Relaxed structures from a DFT study of the reaction O-SiMe2(NMe2)* + H2O → O-SiMe2(OH)* + HNMe2 (co-reactant's ligand exchange; following O-H* + SiMe2(NMe2)2 → O-SiMe2(NMe2)* + HNMe2; the grafted Si is bonded to one O of the surface) on amorphous SiO2 with 4.1 OH per nm²

They can include metastable forms and reference structures, such as a clean host or a free molecule. Learned potentials proposed many of the starting structures, and made any amorphous part.

A slab (C4H23NO60Si30), relaxed in r2SCAN+rVV10 with the first 34 atoms held:
118
Lattice="12.0481 0 0 -0.1842 12.0409 0 0 0 25" pbc="T T F"
H 6.495 8.504 6
H 1.397 2.37 6.221
H 5.891 4.253 6.189
H 11.44 11.547 6.235
O 0.269 11.591 6.618
O 0.771 2.226 6.933
O 8.161 3.645 7.092
H 10.633 4.226 7.212
Si 6.606 3.958 7.436
Si 6.571 8.685 7.449
Si 0.771 0.764 7.654
O 7.192 10.182 7.744
H 2.94 4.14 7.884
Si 9.444 3.98 8.027
O 5.941 2.668 8.148
O 7.549 7.546 8.092
O 5.076 8.57 8.086
O 2.237 0.405 8.21
O 6.488 5.182 8.481
O 9.145 0.083 8.704
O 11.695 0.874 8.784
O 9.067 5.368 8.81
O 3.884 10.753 8.875
O 9.703 2.679 8.951
Si 7.654 6.183 8.968
Si 7.948 10.878 9.001
Si 3.326 0.06 9.347
Si 10.2 1.178 9.301
Si 4.285 9.267 9.312
O 8.806 9.659 9.647
O 2.968 8.441 9.835
O 6.863 11.426 10.101
O 5.329 9.28 10.562
O 2.308 11.819 10.685
Si 3.02 4.299 9.328
O 3.028 5.895 9.456
O 4.471 1.163 9.659
Si 5.363 2.513 9.666
O 4.388 3.747 9.99
O 1.81 3.599 10.149
O 7.31 6.424 10.531
Si 2.85 7.019 10.571
O 6.527 2.606 10.808
O 10.34 1.097 10.903
Si 9.194 9.468 11.217
O 1.403 6.781 11.263
O 11.725 3.287 11.524
O 10.671 10.004 11.516
O 4.13 7.031 11.581
Si 1.293 3.321 11.661
O 8.995 7.956 11.713
Si 7.104 11.486 11.702
O 9.034 3.181 11.76
Si 10.451 2.377 11.902
Si 4.961 8.401 11.914
Si 7.609 2.433 12.003
Si 7.653 7.073 11.964
Si 1.996 0.284 12.137
O 7.953 0.855 12.077
O 8.17 10.353 12.105
O 1.936 1.918 12.205
O 0.317 11.797 12.37
O 6.404 7.984 12.501
O 1.689 4.578 12.637
Si 1.166 6.13 12.738
O 5.851 11.299 12.707
Si 11.404 10.597 12.829
O 3.977 9.261 12.858
O 7.943 6.01 13.136
O 11.709 6.158 13.336
O 2.749 11.623 13.265
O 10.721 1.86 13.396
O 0.207 9.348 13.396
O 7.128 2.78 13.514
O 1.956 7.198 13.691
H 4.841 4.601 13.856
O 10.33 11.268 13.874
Si 3.357 10.278 13.957
H 3.903 2.291 14.077
Si 1.154 8.459 14.374
H 7.978 10.278 14.394
Si 5.956 11.241 14.353
Si 10.332 0.738 14.489
Si 8.293 6.331 14.706
O 9.708 7.135 14.74
H 3.507 5.228 14.839
O 7.123 10.218 14.837
O 6.284 0.698 14.909
O 8.814 1.109 14.927
Si 7.383 1.874 14.858
C 4.508 4.785 14.888
Si 11.214 6.565 14.862
O 2.28 9.497 14.885
O 4.561 10.703 14.937
H 2.572 2.96 15.031
C 3.594 2.566 15.096
H 7.008 8.126 15.206
H 5.175 5.524 15.332
O 7.129 7.191 15.42
O 0.15 7.748 15.426
O 8.586 4.968 15.518
H 3.575 1.658 15.697
N 4.484 3.558 15.668
O 11.339 0.787 15.751
H 7.942 4.273 15.758
O 11.301 5.289 15.847
H 10.426 4.889 15.983
O 7.15 2.834 16.135
H 11.425 1.607 16.24
Si 5.652 3.226 16.864
H 5.059 0.855 17.308
H 6.35 5.587 17.282
C 5.159 1.768 17.896
C 6.047 4.724 17.877
H 4.209 1.952 18.403
H 5.176 5.019 18.465
H 6.862 4.502 18.571
H 5.916 1.586 18.661

A slab (C4H23NO60Si30), relaxed in r2SCAN+rVV10 with the first 34 atoms held:
118
Lattice="12.0481 0 0 -0.1842 12.0409 0 0 0 25" pbc="T T F"
H 6.495 8.504 6
H 1.397 2.37 6.221
H 5.891 4.253 6.189
H 11.44 11.547 6.235
O 0.269 11.591 6.618
O 0.771 2.226 6.933
O 8.161 3.645 7.092
H 10.633 4.226 7.212
Si 6.606 3.958 7.436
Si 6.571 8.685 7.449
Si 0.771 0.764 7.654
O 7.192 10.182 7.744
H 2.94 4.14 7.884
Si 9.444 3.98 8.027
O 5.941 2.668 8.148
O 7.549 7.546 8.092
O 5.076 8.57 8.086
O 2.237 0.405 8.21
O 6.488 5.182 8.481
O 9.145 0.083 8.704
O 11.695 0.874 8.784
O 9.067 5.368 8.81
O 3.884 10.753 8.875
O 9.703 2.679 8.951
Si 7.654 6.183 8.968
Si 7.948 10.878 9.001
Si 3.326 0.06 9.347
Si 10.2 1.178 9.301
Si 4.285 9.267 9.312
O 8.806 9.659 9.647
O 2.968 8.441 9.835
O 6.863 11.426 10.101
O 5.329 9.28 10.562
O 2.308 11.819 10.685
Si 3.018 4.299 9.329
O 3.023 5.895 9.458
O 4.471 1.163 9.66
Si 5.364 2.513 9.667
O 4.387 3.747 9.99
O 1.809 3.599 10.152
O 7.311 6.428 10.53
Si 2.85 7.02 10.573
O 6.528 2.609 10.807
O 10.342 1.097 10.903
Si 9.194 9.468 11.215
O 1.406 6.786 11.272
O 11.728 3.284 11.533
O 10.672 10.007 11.504
O 4.133 7.03 11.58
Si 1.296 3.322 11.666
O 8.997 7.957 11.715
Si 7.103 11.486 11.702
O 9.037 3.179 11.769
Si 10.455 2.372 11.909
Si 4.963 8.399 11.913
Si 7.61 2.432 12.004
Si 7.656 7.072 11.964
Si 1.999 0.288 12.136
O 7.954 0.854 12.069
O 8.17 10.353 12.106
O 1.945 1.922 12.208
O 0.317 11.806 12.366
O 6.406 7.984 12.504
O 1.69 4.581 12.641
Si 1.167 6.13 12.746
O 5.851 11.3 12.707
Si 11.41 10.597 12.814
O 3.975 9.259 12.856
O 7.95 6.005 13.129
O 11.711 6.168 13.342
O 2.75 11.624 13.264
O 10.728 1.851 13.402
O 0.225 9.352 13.369
O 7.125 2.77 13.514
O 1.96 7.196 13.701
H 4.766 4.523 13.863
O 10.336 11.252 13.872
Si 3.359 10.279 13.953
H 3.839 2.229 14.171
H 7.96 10.257 14.347
Si 1.158 8.465 14.365
Si 5.954 11.241 14.354
Si 10.326 0.731 14.484
Si 8.306 6.301 14.702
O 9.707 7.129 14.743
O 7.127 10.223 14.834
O 6.263 0.698 14.914
O 8.793 1.058 14.896
Si 7.379 1.858 14.855
C 4.494 4.732 14.908
H 3.498 5.189 14.906
Si 11.22 6.578 14.871
O 2.276 9.506 14.885
O 4.56 10.695 14.937
C 3.576 2.523 15.196
H 2.553 2.921 15.172
H 6.994 8.071 15.211
H 5.196 5.469 15.298
O 7.133 7.141 15.431
O 0.139 7.784 15.419
O 8.622 4.932 15.488
O 11.321 0.929 15.741
N 4.497 3.519 15.71
H 7.982 4.241 15.749
H 3.582 1.626 15.813
O 11.359 5.332 15.879
H 10.54 4.827 15.985
O 7.175 2.815 16.137
H 11.354 0.26 16.425
Si 5.689 3.215 16.888
H 6.356 5.592 17.255
H 5.133 0.845 17.382
C 6.099 4.729 17.871
C 5.226 1.77 17.952
H 4.28 1.951 18.466
H 6.947 4.532 18.531
H 5.246 5.01 18.493
H 5.995 1.616 18.712

A slab (C4H23NO60Si30), relaxed in r2SCAN+rVV10 with the first 34 atoms held:
118
Lattice="12.0481 0 0 -0.1842 12.0409 0 0 0 25" pbc="T T F"
H 6.495 8.504 6
H 1.397 2.37 6.221
H 5.891 4.253 6.189
H 11.44 11.547 6.236
O 0.269 11.591 6.618
O 0.771 2.226 6.933
O 8.161 3.645 7.092
H 10.633 4.226 7.212
Si 6.606 3.958 7.436
Si 6.571 8.685 7.449
Si 0.771 0.764 7.654
O 7.192 10.182 7.744
H 2.94 4.14 7.884
Si 9.444 3.98 8.027
O 5.941 2.668 8.148
O 7.549 7.546 8.092
O 5.076 8.57 8.086
O 2.237 0.405 8.21
O 6.488 5.182 8.481
O 9.145 0.083 8.704
O 11.695 0.874 8.784
O 9.067 5.368 8.81
O 3.884 10.753 8.875
O 9.703 2.679 8.951
Si 7.654 6.183 8.968
Si 7.948 10.878 9.001
Si 3.326 0.06 9.347
Si 10.2 1.178 9.301
Si 4.285 9.267 9.312
O 8.806 9.659 9.647
O 2.968 8.441 9.835
O 6.863 11.426 10.101
O 5.329 9.28 10.562
O 2.308 11.819 10.685
Si 3.012 4.294 9.331
O 2.994 5.889 9.473
O 4.47 1.166 9.662
Si 5.367 2.516 9.671
O 4.384 3.749 9.987
O 1.805 3.583 10.153
O 7.319 6.418 10.536
Si 2.845 7.024 10.58
O 6.527 2.624 10.817
O 10.359 1.095 10.901
Si 9.203 9.469 11.211
O 1.405 6.802 11.302
O 10.697 9.979 11.479
O 11.731 3.279 11.568
O 4.131 7.032 11.582
Si 1.3 3.312 11.67
O 9.003 7.956 11.711
Si 7.117 11.489 11.704
O 9.047 3.18 11.775
Si 10.453 2.357 11.919
Si 4.961 8.404 11.911
O 7.975 0.861 12.03
Si 7.615 2.432 12.012
Si 7.655 7.084 11.965
Si 2.013 0.282 12.141
O 8.188 10.36 12.098
O 1.951 1.916 12.221
O 0.34 11.779 12.376
O 6.407 8 12.489
O 1.704 4.576 12.64
O 5.877 11.325 12.731
Si 1.188 6.123 12.765
O 3.964 9.265 12.843
Si 11.433 10.56 12.795
O 7.938 6.055 13.173
O 0.251 9.305 13.339
O 2.775 11.639 13.273
O 10.72 1.811 13.406
O 11.732 6.125 13.394
O 7.151 2.748 13.53
O 1.976 7.172 13.739
O 10.352 11.192 13.843
Si 3.38 10.288 13.953
Si 1.185 8.466 14.368
Si 5.971 11.279 14.383
Si 10.326 0.658 14.473
H 8.041 10.432 14.546
Si 8.24 6.477 14.728
O 9.705 7.207 14.745
O 8.772 0.919 14.823
Si 7.417 1.841 14.882
H 1.9 2.347 14.921
H 0.454 3.322 14.892
Si 11.198 6.637 14.864
O 2.291 9.516 14.885
O 7.147 10.259 14.863
O 4.588 10.674 14.934
O 6.248 0.727 14.964
H 7.041 8.36 15.134
O 7.114 7.42 15.364
O 0.155 7.794 15.431
C 1.172 2.845 15.565
O 8.356 5.128 15.632
O 11.266 0.765 15.752
O 11.096 5.393 15.915
H 9.254 4.98 15.97
H 1.717 3.615 16.12
H 7.565 3.703 16.057
H 11.857 4.833 16.088
O 7.356 2.757 16.187
H 3.162 1.446 16.634
Si 0.28 1.639 16.674
H 3.049 11.731 16.824
C 2.842 0.616 17.262
N 1.398 0.569 17.379
H 10.421 3.029 17.445
H 1.072 10.535 17.725
C 11.255 2.506 17.921
H 3.316 0.74 18.245
C 0.749 11.485 18.169
H 11.707 11.47 18.221
H 11.822 3.226 18.516
H 10.816 1.785 18.615
H 1.139 11.526 19.194

A slab (C4H23NO60Si30), relaxed in r2SCAN+rVV10 with the first 34 atoms held:
118
Lattice="12.0481 0 0 -0.1842 12.0409 0 0 0 25" pbc="T T F"
H 6.495 8.504 6
H 1.397 2.37 6.221
H 5.891 4.253 6.189
H 11.44 11.547 6.236
O 0.269 11.59 6.618
O 0.771 2.226 6.933
O 8.161 3.645 7.092
H 10.634 4.226 7.212
Si 6.606 3.958 7.436
Si 6.571 8.685 7.449
Si 0.771 0.764 7.654
O 7.192 10.182 7.744
H 2.94 4.14 7.884
Si 9.444 3.98 8.027
O 5.941 2.668 8.148
O 7.549 7.546 8.092
O 5.076 8.57 8.086
O 2.237 0.405 8.21
O 6.488 5.182 8.481
O 9.145 0.083 8.704
O 11.695 0.874 8.784
O 9.067 5.368 8.81
O 3.884 10.753 8.875
O 9.703 2.679 8.951
Si 7.654 6.183 8.968
Si 7.948 10.878 9
Si 3.326 0.06 9.346
Si 10.2 1.178 9.301
Si 4.285 9.267 9.312
O 8.806 9.659 9.647
O 2.968 8.441 9.835
O 6.863 11.426 10.101
O 5.329 9.28 10.562
O 2.308 11.819 10.685
Si 3.018 4.291 9.325
O 3.006 5.886 9.459
O 4.469 1.165 9.66
Si 5.365 2.514 9.668
O 4.386 3.748 9.989
O 1.81 3.565 10.13
O 7.319 6.416 10.536
Si 2.845 7.019 10.567
O 6.529 2.616 10.805
O 10.353 1.099 10.902
Si 9.189 9.474 11.221
O 1.394 6.787 11.259
O 11.732 3.285 11.536
O 10.667 10.002 11.537
Si 1.301 3.304 11.646
O 4.128 7.026 11.573
O 8.995 7.959 11.71
Si 7.102 11.495 11.706
O 9.037 3.188 11.761
Si 10.449 2.378 11.901
Si 4.959 8.396 11.909
O 7.967 0.863 12.043
Si 7.609 2.437 12.005
Si 7.654 7.077 11.967
Si 2.004 0.269 12.142
O 8.165 10.358 12.106
O 1.937 1.905 12.214
O 0.332 11.766 12.39
O 6.402 7.99 12.49
O 1.721 4.571 12.602
Si 1.178 6.113 12.724
O 5.854 11.337 12.724
O 3.97 9.254 12.85
Si 11.408 10.576 12.853
O 7.942 6.048 13.17
O 11.728 6.091 13.344
O 2.755 11.612 13.275
O 10.719 1.855 13.395
O 0.181 9.31 13.432
O 7.125 2.772 13.51
O 1.964 7.173 13.687
O 10.364 11.264 13.915
Si 3.362 10.262 13.96
Si 1.157 8.421 14.386
Si 5.942 11.292 14.376
Si 10.304 0.744 14.49
H 8.014 10.446 14.518
H 1.069 2.423 14.65
Si 8.266 6.46 14.725
O 9.741 7.161 14.735
O 8.755 1.005 14.848
O 6.226 0.744 14.948
Si 7.368 1.884 14.875
Si 11.212 6.509 14.857
O 2.278 9.473 14.884
O 7.127 10.285 14.861
O 4.563 10.685 14.937
H 1.987 3.856 15.129
H 7.056 8.344 15.121
O 7.148 7.412 15.369
O 0.182 7.663 15.442
C 1.551 2.921 15.489
O 8.372 5.112 15.633
O 11.244 0.949 15.772
O 11.076 5.222 15.812
H 2.37 2.288 15.853
H 9.307 4.945 15.878
H 11.685 4.407 15.995
H 7.528 3.74 16.05
O 7.249 2.807 16.171
N 0.558 3.208 16.536
Si 11.702 1.79 17.102
H 1.56 4.916 17.259
H 1.612 0.334 17.5
H 9.624 3.083 17.495
C 1.191 3.958 17.636
C 0.753 0.668 18.086
C 10.226 2.368 18.056
H 2.036 3.415 18.071
H 9.578 1.518 18.282
H 0.46 4.168 18.418
H 0.014 11.819 18.39
H 1.127 1.15 18.991
H 10.504 2.829 19.005

A slab (C4H23NO60Si30), relaxed in r2SCAN+rVV10 with the first 34 atoms held:
118
Lattice="12.0481 0 0 -0.1842 12.0409 0 0 0 27.5" pbc="T T F"
H 6.495 8.504 6
H 1.397 2.37 6.221
H 5.891 4.253 6.189
H 11.44 11.547 6.236
O 0.269 11.59 6.618
O 0.771 2.226 6.933
O 8.161 3.645 7.092
H 10.634 4.226 7.212
Si 6.606 3.958 7.436
Si 6.571 8.685 7.449
Si 0.771 0.764 7.654
O 7.192 10.182 7.744
H 2.94 4.14 7.884
Si 9.444 3.98 8.027
O 5.941 2.668 8.148
O 7.549 7.546 8.092
O 5.076 8.57 8.086
O 2.237 0.405 8.21
O 6.488 5.182 8.481
O 9.145 0.083 8.704
O 11.695 0.874 8.784
O 9.067 5.368 8.81
O 3.884 10.753 8.875
O 9.703 2.679 8.951
Si 7.654 6.183 8.968
Si 7.948 10.878 9
Si 3.326 0.06 9.346
Si 10.2 1.178 9.301
Si 4.285 9.267 9.312
O 8.806 9.659 9.647
O 2.968 8.441 9.835
O 6.863 11.426 10.101
O 5.329 9.28 10.562
O 2.308 11.819 10.685
Si 3.018 4.291 9.326
O 3.007 5.886 9.459
O 4.469 1.165 9.66
Si 5.365 2.514 9.668
O 4.387 3.748 9.989
O 1.811 3.565 10.131
O 7.319 6.416 10.535
Si 2.845 7.018 10.567
O 6.529 2.615 10.805
O 10.352 1.099 10.902
Si 9.189 9.473 11.22
O 1.394 6.787 11.259
O 11.731 3.286 11.533
O 10.667 10.002 11.537
Si 1.3 3.304 11.646
O 4.128 7.026 11.573
O 8.995 7.958 11.711
Si 7.102 11.495 11.706
O 9.037 3.188 11.761
Si 10.449 2.378 11.9
Si 4.958 8.396 11.909
O 7.967 0.863 12.046
Si 7.609 2.437 12.005
Si 7.653 7.077 11.967
Si 2.003 0.268 12.142
O 8.165 10.358 12.106
O 1.935 1.905 12.214
O 0.332 11.766 12.39
O 6.402 7.99 12.49
O 1.719 4.571 12.603
Si 1.177 6.113 12.724
O 5.853 11.335 12.723
O 3.969 9.254 12.85
Si 11.407 10.577 12.853
O 7.942 6.047 13.169
O 11.727 6.092 13.344
O 2.755 11.612 13.275
O 10.72 1.856 13.394
O 0.179 9.31 13.435
O 7.124 2.773 13.51
O 1.962 7.173 13.687
O 10.361 11.266 13.913
Si 3.361 10.262 13.96
Si 1.156 8.421 14.386
Si 5.943 11.29 14.374
Si 10.305 0.746 14.489
H 8.012 10.435 14.503
H 1.077 2.426 14.661
Si 8.266 6.457 14.725
O 9.739 7.159 14.737
O 6.228 0.742 14.945
O 8.759 1.013 14.853
Si 7.367 1.885 14.875
Si 11.211 6.508 14.857
O 2.277 9.473 14.884
O 7.129 10.282 14.858
O 4.564 10.685 14.937
H 1.979 3.871 15.136
H 7.054 8.337 15.122
O 7.147 7.406 15.371
O 0.181 7.662 15.443
C 1.552 2.933 15.499
O 8.373 5.107 15.63
O 11.251 0.947 15.768
O 11.076 5.22 15.811
H 2.378 2.312 15.867
H 9.308 4.941 15.876
H 11.685 4.404 15.999
H 7.522 3.74 16.05
O 7.239 2.808 16.17
N 0.554 3.212 16.543
Si 11.702 1.787 17.101
H 1.54 4.925 17.276
H 1.626 0.352 17.506
H 9.602 3.048 17.475
C 1.179 3.963 17.647
C 10.219 2.355 18.049
C 0.756 0.669 18.086
H 2.029 3.424 18.081
H 9.587 1.498 18.294
H 0.446 4.162 18.43
H 0.026 11.809 18.374
H 1.115 1.144 19
H 10.49 2.841 18.989

A slab (C4H25NO61Si30), relaxed in r2SCAN+rVV10 with the first 34 atoms held:
121
Lattice="12.0481 0 0 -0.1842 12.0409 0 0 0 27.5" pbc="T T F"
H 6.495 8.504 6
H 1.397 2.37 6.221
H 5.891 4.253 6.189
H 11.44 11.547 6.236
O 0.269 11.59 6.618
O 0.771 2.226 6.933
O 8.161 3.645 7.092
H 10.634 4.226 7.212
Si 6.606 3.958 7.436
Si 6.571 8.685 7.449
Si 0.771 0.764 7.654
O 7.192 10.182 7.744
H 2.94 4.14 7.884
Si 9.444 3.98 8.027
O 5.941 2.668 8.148
O 7.549 7.546 8.092
O 5.076 8.57 8.086
O 2.237 0.405 8.21
O 6.488 5.182 8.481
O 9.145 0.083 8.704
O 11.695 0.874 8.784
O 9.067 5.368 8.81
O 3.884 10.753 8.875
O 9.703 2.679 8.951
Si 7.654 6.183 8.968
Si 7.948 10.878 9
Si 3.326 0.06 9.346
Si 10.2 1.178 9.301
Si 4.285 9.267 9.312
O 8.806 9.659 9.647
O 2.968 8.441 9.835
O 6.863 11.426 10.101
O 5.329 9.28 10.562
O 2.308 11.819 10.685
Si 3.002 4.295 9.327
O 2.997 5.892 9.447
O 4.471 1.164 9.66
Si 5.357 2.52 9.665
O 4.373 3.748 9.986
O 1.793 3.591 10.149
O 7.339 6.428 10.537
Si 2.849 7.016 10.567
O 6.522 2.634 10.803
O 10.335 1.095 10.906
Si 9.209 9.489 11.216
O 1.409 6.781 11.278
O 10.684 10.037 11.516
O 11.732 3.257 11.57
O 4.148 7.009 11.554
Si 1.303 3.306 11.671
O 9.015 7.98 11.723
Si 7.101 11.486 11.7
O 9.029 3.178 11.789
Si 10.441 2.36 11.922
Si 4.963 8.385 11.9
Si 7.59 2.443 12.009
Si 7.673 7.093 11.967
O 7.928 0.867 12.057
O 8.194 10.381 12.106
Si 2.029 0.281 12.151
O 1.975 1.916 12.209
O 0.347 11.803 12.402
O 6.413 7.997 12.485
O 1.702 4.569 12.638
Si 1.176 6.116 12.748
O 5.853 11.271 12.702
O 3.947 9.225 12.827
Si 11.433 10.598 12.835
O 7.973 6.062 13.164
O 2.804 11.61 13.254
O 10.688 1.829 13.421
O 11.718 6.138 13.354
O 0.22 9.329 13.376
O 7.084 2.772 13.516
O 1.964 7.177 13.707
Si 3.37 10.246 13.941
O 10.383 11.247 13.928
Si 5.953 11.224 14.347
Si 1.161 8.445 14.369
H 8.036 10.408 14.426
Si 10.259 0.714 14.502
Si 8.229 6.416 14.745
O 8.695 0.97 14.822
Si 7.307 1.833 14.844
H 2.461 2.636 14.752
O 7.175 10.268 14.838
O 6.174 0.69 14.894
Si 11.272 6.504 14.903
O 9.741 6.992 14.883
O 2.279 9.492 14.877
O 4.597 10.591 14.921
H 0.72 2.743 15.029
H 7.095 8.363 15.106
O 7.148 7.428 15.353
O 0.148 7.757 15.424
C 1.674 2.498 15.499
O 8.108 5.051 15.614
H 3.764 0.925 15.757
H 8.918 4.562 15.842
O 11.568 5.236 15.84
O 11.04 0.99 15.882
N 1.686 1.117 15.973
H 7.186 3.684 16.019
O 7.16 2.718 16.18
H 11.734 10.261 16.2
H 1.851 3.227 16.304
H 10.922 4.73 16.353
C 2.995 0.776 16.518
H 10.323 2.565 16.535
Si 0.3 0.564 16.831
H 2.846 11.771 16.824
O 9.859 3.361 16.853
H 8.987 3.036 17.122
C 0.104 10.768 17.07
H 1.095 10.35 17.25
H 3.266 1.401 17.383
H 11.523 10.506 17.925
H 0.082 2.537 18.329
C 0.05 1.452 18.445
H 11.145 1.195 18.913
H 0.843 1.173 19.144

A slab (C4H25NO61Si30), relaxed in r2SCAN+rVV10 with the first 34 atoms held:
121
Lattice="12.0481 0 0 -0.1842 12.0409 0 0 0 27.5" pbc="T T F"
H 6.495 8.504 6
H 1.397 2.37 6.221
H 5.891 4.253 6.189
H 11.44 11.547 6.236
O 0.269 11.59 6.618
O 0.771 2.226 6.933
O 8.161 3.645 7.092
H 10.634 4.226 7.212
Si 6.606 3.958 7.436
Si 6.571 8.685 7.449
Si 0.771 0.764 7.654
O 7.192 10.182 7.744
H 2.94 4.14 7.884
Si 9.444 3.98 8.027
O 5.941 2.668 8.148
O 7.549 7.546 8.092
O 5.076 8.57 8.086
O 2.237 0.405 8.21
O 6.488 5.182 8.481
O 9.145 0.083 8.704
O 11.695 0.874 8.784
O 9.067 5.368 8.81
O 3.884 10.753 8.875
O 9.703 2.679 8.951
Si 7.654 6.183 8.968
Si 7.948 10.878 9
Si 3.326 0.06 9.346
Si 10.2 1.178 9.301
Si 4.285 9.267 9.312
O 8.806 9.659 9.647
O 2.968 8.441 9.835
O 6.863 11.426 10.101
O 5.329 9.28 10.562
O 2.308 11.819 10.685
Si 3.014 4.297 9.33
O 3.012 5.893 9.457
O 4.471 1.165 9.661
Si 5.363 2.517 9.668
O 4.385 3.75 9.987
O 1.81 3.592 10.158
O 7.337 6.412 10.544
Si 2.847 7.019 10.573
O 6.529 2.625 10.807
O 10.345 1.09 10.902
Si 9.2 9.472 11.214
O 1.405 6.783 11.275
O 11.733 3.266 11.548
O 10.69 9.991 11.481
O 4.135 7.026 11.574
Si 1.301 3.314 11.674
O 9.003 7.964 11.727
Si 7.108 11.492 11.701
O 9.048 3.181 11.766
Si 10.455 2.359 11.912
Si 4.959 8.398 11.908
O 7.96 0.865 12.044
Si 7.615 2.44 11.998
Si 7.659 7.082 11.976
Si 2.011 0.285 12.141
O 8.184 10.368 12.102
O 1.957 1.918 12.222
O 0.33 11.796 12.365
O 6.408 8 12.483
O 1.683 4.576 12.647
Si 1.164 6.126 12.748
O 5.858 11.327 12.714
O 3.972 9.259 12.847
Si 11.439 10.567 12.791
O 7.938 6.073 13.205
O 11.701 6.18 13.336
O 0.261 9.326 13.338
O 2.76 11.622 13.271
O 10.714 1.818 13.403
O 7.15 2.77 13.518
O 1.969 7.171 13.713
O 10.364 11.202 13.854
Si 3.367 10.272 13.954
Si 1.172 8.449 14.362
H 8.024 10.475 14.447
Si 5.945 11.292 14.362
Si 10.318 0.671 14.461
O 8.76 0.917 14.822
Si 7.409 1.837 14.843
Si 8.213 6.52 14.759
O 7.159 10.316 14.844
O 6.224 0.747 14.931
Si 11.248 6.54 14.887
O 9.731 7.086 14.859
O 2.287 9.495 14.884
O 4.575 10.684 14.933
H 7.115 8.51 15.075
O 7.154 7.574 15.33
O 0.144 7.783 15.417
O 8.102 5.188 15.691
O 11.241 0.829 15.756
O 11.499 5.282 15.835
H 7.394 3.723 15.965
O 7.398 2.758 16.158
H 10.834 4.655 16.201
H 0.915 2.677 16.311
H 8.753 5.1 16.403
H 9.152 3.097 16.894
H 1.489 11.595 16.916
H 0.291 10.316 17.113
O 9.881 3.672 17.177
Si 11.479 0.5 17.348
C 0.998 2.738 17.396
H 10.592 3.061 17.54
C 0.608 11.292 17.488
H 9.324 11.102 17.553
H 1.959 2.309 17.707
H 0.991 3.797 17.667
N 11.91 2.054 18.027
H 9.123 0.693 18.097
C 9.709 11.958 18.113
H 0.916 11.158 18.528
H 9.84 11.632 19.146
C 11.974 2.156 19.484
H 11.953 3.209 19.781
H 0.841 1.71 19.894
H 11.113 1.664 19.938

A slab (C4H25NO61Si30), relaxed in r2SCAN+rVV10 with the first 34 atoms held:
121
Lattice="12.0481 0 0 -0.1842 12.0409 0 0 0 27.5" pbc="T T F"
H 6.495 8.504 6
H 1.397 2.37 6.221
H 5.891 4.253 6.189
H 11.44 11.547 6.236
O 0.269 11.59 6.618
O 0.771 2.226 6.933
O 8.161 3.645 7.092
H 10.634 4.226 7.212
Si 6.606 3.958 7.436
Si 6.571 8.685 7.449
Si 0.771 0.764 7.654
O 7.192 10.182 7.744
H 2.94 4.14 7.884
Si 9.444 3.98 8.027
O 5.941 2.668 8.148
O 7.549 7.546 8.092
O 5.076 8.57 8.086
O 2.237 0.405 8.21
O 6.488 5.182 8.481
O 9.145 0.083 8.704
O 11.695 0.874 8.784
O 9.067 5.368 8.81
O 3.884 10.753 8.875
O 9.703 2.679 8.951
Si 7.654 6.183 8.968
Si 7.948 10.878 9
Si 3.326 0.06 9.346
Si 10.2 1.178 9.301
Si 4.285 9.267 9.312
O 8.806 9.659 9.647
O 2.968 8.441 9.835
O 6.863 11.426 10.101
O 5.329 9.28 10.562
O 2.308 11.819 10.685
Si 3.017 4.288 9.325
O 2.993 5.882 9.464
O 4.468 1.166 9.661
Si 5.364 2.516 9.667
O 4.389 3.753 9.987
O 1.816 3.543 10.123
O 7.321 6.412 10.537
Si 2.839 7.019 10.568
O 6.528 2.618 10.803
O 10.352 1.099 10.901
Si 9.186 9.476 11.224
O 1.387 6.792 11.262
O 11.733 3.287 11.52
Si 1.302 3.297 11.64
O 4.124 7.025 11.573
O 10.66 10.006 11.555
O 8.994 7.959 11.71
Si 7.1 11.497 11.706
O 9.038 3.192 11.75
Si 10.451 2.382 11.894
Si 4.958 8.393 11.907
O 7.966 0.866 12.042
Si 7.612 2.44 11.996
Si 7.654 7.076 11.967
Si 2.003 0.264 12.143
O 8.159 10.359 12.108
O 1.93 1.901 12.225
O 0.335 11.758 12.394
O 6.401 7.987 12.487
O 1.727 4.567 12.586
Si 1.177 6.105 12.724
O 5.851 11.345 12.725
O 3.974 9.25 12.854
Si 11.406 10.578 12.871
O 7.943 6.053 13.176
O 2.758 11.605 13.271
O 10.72 1.869 13.388
O 11.732 6.07 13.356
O 7.131 2.778 13.505
O 0.171 9.306 13.453
O 1.963 7.168 13.683
O 10.38 11.282 13.94
Si 3.362 10.256 13.963
Si 1.155 8.41 14.391
Si 5.94 11.299 14.376
Si 10.325 0.772 14.503
H 8.025 10.491 14.556
H 1.485 2.984 14.739
Si 8.266 6.482 14.728
O 9.75 7.155 14.74
O 8.763 1.003 14.845
O 6.229 0.753 14.949
Si 7.382 1.879 14.858
Si 11.213 6.487 14.868
O 2.28 9.462 14.884
O 7.13 10.301 14.864
O 4.564 10.689 14.939
H 7.079 8.389 15.102
H 1.733 4.59 15.435
O 7.161 7.458 15.356
O 0.19 7.641 15.45
H 2.215 0.672 15.568
C 1.694 3.52 15.664
O 8.315 5.143 15.654
O 11.231 1.03 15.787
O 11.044 5.214 15.829
H 2.687 3.224 16.023
H 7.497 3.779 15.955
H 9.22 4.931 15.968
O 7.278 2.833 16.145
H 11.607 4.401 16.068
C 1.839 0.554 16.586
N 0.636 3.263 16.652
H 1.465 11.531 16.748
Si 0.29 1.534 16.887
H 2.642 0.85 17.266
H 8.642 3.048 17.517
H 1.061 5.053 17.67
C 0.924 3.993 17.9
O 9.375 3.505 17.958
H 1.837 3.635 18.393
H 8.953 4.246 18.403
C 11.66 1.23 18.577
H 0.083 3.899 18.583
H 11.373 0.179 18.653
H 10.779 1.843 18.77
H 0.355 1.427 19.353
